Relaxed structures: P2/c GdTaO4(010) on Pnnm InS(100)

3 cells of GdTaO4(010) on 2 of InS(100), with [10-1] along [001]; the film is strained by +3.8% and −0.1% in the plane and −1.1% along its normal. The learned potential PET-MAD placed the film on the substrate, for up to three pairs of terminations. DFT then relaxed up to 6 Å on each side of the interface, with the rest of the substrate held and the rest of the film rigid, and the same atoms of each slab alone.

The interface (24 Gd, 40 In, 96 O, 40 S and 24 Ta atoms), relaxed in r2SCAN+rVV10:
224
Lattice="-7.9088 0 0 -3.9544 -10.6999 0 0 0 60.48" pbc="T T F"
S -7.904 -4.1 7.121
S -3.95 -4.1 7.121
In -5.927 -3.781 8.455
In -1.973 -3.781 8.455
S -5.928 -1.51 9.606
S -1.973 -1.51 9.606
In -9.892 -5.988 10.32
In -5.937 -5.988 10.32
In -7.905 -1.345 11.163
In -3.951 -1.345 11.163
S -7.915 -7.296 11.325
S -3.96 -7.296 11.325
S -7.904 -3.779 11.982
S -3.949 -3.779 11.982
In -7.91 -9.554 12.46
In -3.955 -9.554 12.46
In -5.926 -4.059 13.593
In -1.972 -4.059 13.593
S -9.886 -9.064 14.023
S -5.932 -9.064 14.023
S -5.932 -1.636 14.192
S -1.977 -1.636 14.192
In -9.886 -6.625 14.667
In -5.932 -6.625 14.667
In -7.909 -1.275 15.791
In -3.954 -1.275 15.791
S -7.909 -6.986 16.266
S -3.954 -6.986 16.266
S -7.909 -3.714 16.436
S -3.954 -3.714 16.436
In -7.909 -9.425 16.911
In -3.954 -9.425 16.911
In -5.932 -4.075 18.035
In -1.977 -4.075 18.035
S -9.886 -9.064 18.51
S -5.932 -9.064 18.51
S -5.932 -1.636 18.679
S -1.977 -1.636 18.679
In -9.886 -6.625 19.155
In -5.932 -6.625 19.155
In -7.909 -1.275 20.279
In -3.954 -1.275 20.279
S -7.909 -6.986 20.754
S -3.954 -6.986 20.754
S -7.909 -3.714 20.923
S -3.954 -3.714 20.923
In -7.909 -9.425 21.399
In -3.954 -9.425 21.399
In -5.932 -4.075 22.522
In -1.977 -4.075 22.522
S -9.886 -9.064 22.998
S -5.932 -9.064 22.998
S -5.932 -1.636 23.167
S -1.977 -1.636 23.167
In -9.886 -6.625 23.642
In -5.932 -6.625 23.642
In -7.909 -1.275 24.766
In -3.954 -1.275 24.766
S -7.91 -6.978 25.216
S -3.955 -6.992 25.193
S -3.964 -3.593 25.684
S -7.92 -3.578 25.766
In -7.91 -9.437 25.909
In -3.959 -9.42 25.888
In -5.907 -4.184 27.234
In -2.024 -4.175 27.238
S -9.898 -9.164 27.464
S -5.927 -9.164 27.468
In -10.003 -6.753 28.153
In -5.82 -6.757 28.167
In -3.976 -1.091 28.765
In -7.938 -1.385 29.083
S -5.947 -2.938 29.337
S -2.006 -2.947 29.354
S -7.917 -6.546 29.652
S -3.95 -7.133 29.938
In -3.949 -9.582 30.478
In -7.938 -8.695 30.655
S -9.559 -10.452 31.05
S -6.26 -10.383 31.079
O -3.919 -8.977 32.718
O -4.017 -4.812 32.747
O -3.903 -1.924 32.741
O -7.958 -1.2 32.734
O -7.987 -8.219 32.756
O -7.868 -5.345 32.767
Gd -7.918 -10.523 33.532
Gd -3.961 -6.855 33.619
Gd -7.925 -3.268 33.644
Ta -3.971 -10.463 33.881
Ta -7.908 -6.757 33.918
Ta -3.973 -3.354 33.856
O -10.014 -10.455 34.591
O -5.831 -10.44 34.593
O -9.802 -6.811 34.579
O -6.029 -6.824 34.561
O -5.852 -3.3 34.569
O -2.088 -3.341 34.579
O -4.106 -8.706 35.337
O -7.77 -8.541 35.36
O -8.054 -5.148 35.394
O -3.836 -5.029 35.389
O -4.107 -1.579 35.357
O -7.79 -1.454 35.356
Ta -5.952 -8.657 36.048
Ta -5.931 -1.502 36.048
Ta -2.003 -5.081 36.069
Gd -9.893 -8.65 36.384
Gd -5.936 -5.073 36.407
Gd -1.999 -1.514 36.394
O -6.321 -10.055 37.226
O -5.568 -7.246 37.213
O -10.274 -6.495 37.233
O -1.619 -3.67 37.23
O -6.318 -2.91 37.218
O -5.565 -0.102 37.225
O -3.546 -9.033 38.14
O -8.343 -8.26 38.141
O -7.501 -5.467 38.14
O -4.389 -4.694 38.141
O -3.546 -1.9 38.14
O -0.434 -1.127 38.141
Gd -7.923 -10.43 38.958
Gd -3.968 -6.863 38.958
Gd -7.923 -3.296 38.958
Ta -3.968 -10.43 39.331
Ta -7.922 -6.863 39.331
Ta -3.968 -3.297 39.331
O -10.016 -10.495 40.051
O -5.83 -10.363 40.054
O -6.061 -6.928 40.051
O -9.784 -6.797 40.054
O -2.107 -3.361 40.051
O -5.83 -3.23 40.054
O -4.082 -8.711 40.713
O -7.806 -8.58 40.715
O -8.037 -5.144 40.713
O -3.852 -5.013 40.715
O -4.082 -1.578 40.713
O -7.806 -1.447 40.715
Ta -5.944 -8.648 41.436
Ta -1.989 -5.081 41.436
Ta -5.944 -1.514 41.436
Gd -9.9 -8.647 41.808
Gd -5.946 -5.08 41.808
Gd -1.992 -1.514 41.808
O -6.364 -10.042 42.628
O -5.521 -7.249 42.624
O -2.41 -6.476 42.628
O -1.566 -3.682 42.624
O -6.364 -2.909 42.628
O -5.521 -0.116 42.624
O -3.546 -9.033 43.54
O -8.343 -8.26 43.541
O -7.501 -5.467 43.54
O -4.389 -4.694 43.541
O -3.546 -1.9 43.54
O -0.434 -1.127 43.541
Gd -7.923 -10.43 44.358
Gd -3.968 -6.863 44.358
Gd -7.923 -3.296 44.358
Ta -3.968 -10.43 44.73
Ta -7.922 -6.863 44.73
Ta -3.968 -3.297 44.73
O -10.016 -10.495 45.451
O -5.83 -10.363 45.454
O -6.061 -6.928 45.451
O -9.784 -6.797 45.454
O -2.107 -3.361 45.451
O -5.83 -3.23 45.454
O -4.082 -8.711 46.112
O -7.806 -8.58 46.115
O -8.037 -5.144 46.112
O -3.852 -5.013 46.115
O -4.082 -1.578 46.112
O -7.806 -1.447 46.115
Ta -5.944 -8.648 46.836
Ta -1.989 -5.081 46.836
Ta -5.944 -1.514 46.836
Gd -9.9 -8.647 47.208
Gd -5.946 -5.08 47.208
Gd -1.992 -1.514 47.208
O -6.364 -10.042 48.028
O -5.521 -7.249 48.023
O -2.41 -6.476 48.028
O -1.566 -3.682 48.023
O -6.364 -2.909 48.028
O -5.521 -0.116 48.023
O -3.591 -9.006 48.912
O -8.301 -8.287 48.912
O -7.545 -5.439 48.912
O -4.346 -4.721 48.912
O -3.591 -1.873 48.912
O -8.301 -1.154 48.912
Gd -7.924 -10.429 49.737
Gd -3.97 -6.862 49.737
Gd -7.924 -3.296 49.737
Ta -3.971 -10.429 50.065
Ta -7.925 -6.862 50.065
Ta -3.971 -3.296 50.065
O -10.041 -10.477 50.747
O -6.087 -6.91 50.747
O -2.132 -3.344 50.747
O -5.81 -10.381 50.752
O -9.764 -6.814 50.752
O -5.81 -3.247 50.752
O -4.078 -8.652 51.564
O -7.816 -8.639 51.563
O -8.032 -5.085 51.564
O -3.862 -5.073 51.563
O -7.816 -1.506 51.563
O -4.078 -1.519 51.564
Ta -5.947 -8.646 52.293
Ta -1.992 -5.079 52.293
Ta -5.947 -1.512 52.293
Gd -9.902 -8.645 52.423
Gd -5.947 -5.078 52.423
Gd -1.993 -1.512 52.423
O -5.982 -10.144 53.365
O -5.908 -7.146 53.362
O -9.937 -6.578 53.365
O -1.953 -3.579 53.362
O -5.982 -3.011 53.365
O -5.908 -0.013 53.362

The strained slab of P2/c GdTaO4(010) alone (24 Gd, 96 O and 24 Ta atoms), relaxed in r2SCAN+rVV10:
144
Lattice="-7.9088 0 0 -3.9544 -10.6999 0 0 0 33.6" pbc="T T F"
O -3.933 -8.937 6.465
O -7.974 -8.324 6.465
O -7.887 -5.37 6.465
O -4.02 -4.757 6.465
O -3.933 -1.804 6.465
O -7.974 -1.191 6.465
Gd -7.931 -10.414 7.379
Gd -3.976 -6.847 7.379
Gd -7.93 -3.281 7.379
Ta -3.976 -10.414 7.559
Ta -7.931 -6.847 7.559
Ta -3.976 -3.281 7.559
O -10.014 -10.425 8.282
O -5.847 -10.402 8.283
O -6.059 -6.858 8.282
O -9.802 -6.835 8.283
O -5.847 -3.269 8.283
O -2.105 -3.292 8.282
O -4.115 -8.685 9.09
O -7.791 -8.574 9.091
O -8.069 -5.119 9.09
O -3.837 -5.008 9.091
O -4.115 -1.552 9.09
O -7.791 -1.441 9.091
Ta -5.953 -8.63 9.775
Ta -1.999 -5.063 9.775
Ta -5.953 -1.497 9.775
Gd -9.908 -8.63 10.112
Gd -5.953 -5.063 10.112
Gd -1.999 -1.496 10.112
O -6.322 -10.041 10.941
O -5.584 -7.219 10.94
O -10.277 -6.474 10.941
O -1.629 -3.652 10.94
O -6.322 -2.907 10.941
O -5.584 -0.086 10.94
O -3.555 -9.016 11.857
O -8.352 -8.243 11.858
O -7.509 -5.45 11.857
O -4.397 -4.677 11.858
O -3.555 -1.883 11.857
O -0.443 -1.11 11.858
Gd -7.931 -10.413 12.675
Gd -3.977 -6.846 12.675
Gd -7.931 -3.28 12.675
Ta -3.976 -10.413 13.048
Ta -7.931 -6.846 13.048
Ta -3.976 -3.28 13.048
O -10.024 -10.478 13.768
O -5.838 -10.346 13.771
O -6.07 -6.911 13.768
O -9.793 -6.78 13.771
O -2.115 -3.345 13.768
O -5.838 -3.213 13.771
O -4.091 -8.694 14.43
O -7.815 -8.563 14.432
O -8.045 -5.127 14.43
O -3.86 -4.997 14.432
O -4.091 -1.561 14.43
O -7.815 -1.43 14.432
Ta -5.952 -8.631 15.153
Ta -1.998 -5.064 15.153
Ta -5.952 -1.497 15.153
Gd -9.909 -8.63 15.525
Gd -5.954 -5.063 15.525
Gd -2 -1.497 15.525
O -6.372 -10.025 16.345
O -5.529 -7.232 16.341
O -2.418 -6.459 16.345
O -1.575 -3.665 16.341
O -6.372 -2.892 16.345
O -5.529 -0.099 16.341
O -3.555 -9.016 17.257
O -8.352 -8.243 17.258
O -7.509 -5.45 17.257
O -4.397 -4.677 17.258
O -3.555 -1.883 17.257
O -0.443 -1.11 17.258
Gd -7.931 -10.413 18.075
Gd -3.977 -6.846 18.075
Gd -7.931 -3.28 18.075
Ta -3.976 -10.413 18.447
Ta -7.931 -6.846 18.447
Ta -3.976 -3.28 18.447
O -10.024 -10.478 19.168
O -5.838 -10.346 19.171
O -6.07 -6.911 19.168
O -9.793 -6.78 19.171
O -2.115 -3.345 19.168
O -5.838 -3.213 19.171
O -4.091 -8.694 19.829
O -7.815 -8.563 19.832
O -8.045 -5.127 19.829
O -3.86 -4.997 19.832
O -4.091 -1.561 19.829
O -7.815 -1.43 19.832
Ta -5.952 -8.631 20.552
Ta -1.998 -5.064 20.552
Ta -5.952 -1.497 20.552
Gd -9.909 -8.63 20.925
Gd -5.954 -5.063 20.925
Gd -2 -1.497 20.925
O -6.372 -10.025 21.745
O -5.529 -7.232 21.74
O -2.418 -6.459 21.745
O -1.575 -3.665 21.74
O -6.372 -2.892 21.745
O -5.529 -0.099 21.74
O -3.599 -8.989 22.629
O -8.309 -8.27 22.629
O -7.553 -5.422 22.629
O -4.355 -4.704 22.629
O -3.599 -1.856 22.629
O -8.309 -1.137 22.629
Gd -7.933 -10.412 23.454
Gd -3.978 -6.845 23.454
Gd -7.933 -3.279 23.454
Ta -3.979 -10.412 23.782
Ta -7.934 -6.846 23.782
Ta -3.979 -3.279 23.782
O -10.05 -10.46 24.464
O -5.818 -10.364 24.469
O -6.095 -6.893 24.464
O -9.773 -6.797 24.469
O -2.141 -3.327 24.464
O -5.818 -3.23 24.469
O -7.825 -8.622 25.28
O -4.086 -8.635 25.281
O -8.04 -5.069 25.281
O -3.87 -5.056 25.28
O -7.825 -1.489 25.28
O -4.086 -1.502 25.281
Ta -5.955 -8.629 26.009
Ta -2.001 -5.062 26.009
Ta -5.955 -1.495 26.009
Gd -9.91 -8.628 26.14
Gd -5.956 -5.061 26.14
Gd -2.002 -1.495 26.14
O -9.87 -10.696 27.079
O -5.991 -10.127 27.082
O -5.916 -7.129 27.079
O -9.945 -6.561 27.082
O -1.962 -3.563 27.079
O -5.991 -2.994 27.082
